Relaxed point defects in KAgLa2Te4 (P2/m)

Each is one defect in a periodic cell, named by the atoms that it adds and removes. Nearby atoms may have rearranged, and its site needn't be the most stable one. Unless it was free, the lattice is the bulk crystal's, which may come from another functional.

La in place of one Ag atom (Ag7K8La17Te32, charge +1, atomic moments summing to 0.4 μB), relaxed in r2SCAN+rVV10:
64
Lattice="8.0443 -9.3041 -0.0601 8.0443 9.3041 -0.0601 -2.7944 0 15.3464" pbc="T T T"
La 1.708 -0.001 0.641
Ag 9.259 -4.605 0.953
Ag 9.242 -0.001 0.963
Ag 9.259 4.603 0.955
Te 14.872 -0.004 1.643
Te 10.703 -2.308 1.669
Te 10.703 2.307 1.668
Te 6.585 -4.688 1.798
Te 6.548 -0.002 1.794
Te 6.584 4.688 1.798
Te 2.738 -2.505 1.941
Te 2.737 2.503 1.944
La 8.006 -2.321 3.5
La 11.996 0 3.455
La 8.006 2.318 3.499
La 8.005 -6.892 3.657
La 4.004 -4.755 3.703
La 4.005 4.753 3.702
La 8.006 6.889 3.659
La 4.031 -0.001 3.767
Te 9.378 -0.002 5.285
Te 5.338 -7.078 5.396
Te 9.357 -4.612 5.382
Te 5.382 -2.394 5.408
Te 1.27 -0.002 5.416
Te 5.382 2.391 5.407
Te 9.355 4.605 5.382
Te 5.337 7.076 5.397
K 6.647 -4.665 7.638
K 2.634 -2.299 7.618
K 10.634 -2.316 7.589
K 6.702 -0.002 7.6
K 2.633 2.293 7.617
K 10.635 2.311 7.589
K 6.646 4.66 7.637
K -1.391 -0.001 7.725
Te 7.978 -6.962 9.845
Te 3.89 -4.562 9.846
Te 11.936 -0.001 9.776
Te 3.891 4.556 9.845
Te 7.978 6.957 9.844
Te 7.944 -2.343 9.908
Te 4.027 -0.002 9.872
Te 7.946 2.337 9.906
La 5.182 -6.872 11.541
La 5.181 6.866 11.54
La 9.307 -4.676 11.65
La 1.382 -0.002 11.58
La 9.317 -0.003 11.629
La 9.306 4.67 11.65
La 5.281 -2.322 11.757
La 5.285 2.318 11.757
Te -1.486 -0.004 13.029
Te 10.62 -2.347 13.444
Te 10.62 2.342 13.444
Te 6.649 -4.725 13.458
Te 6.697 -0.003 13.478
Te 6.648 4.719 13.458
Te 2.548 -2.296 13.554
Te 2.548 2.29 13.553
Ag 11.967 -0.003 14.135
Ag 3.955 -4.631 14.305
Ag 4.008 -0.002 14.314
Ag 3.953 4.626 14.305
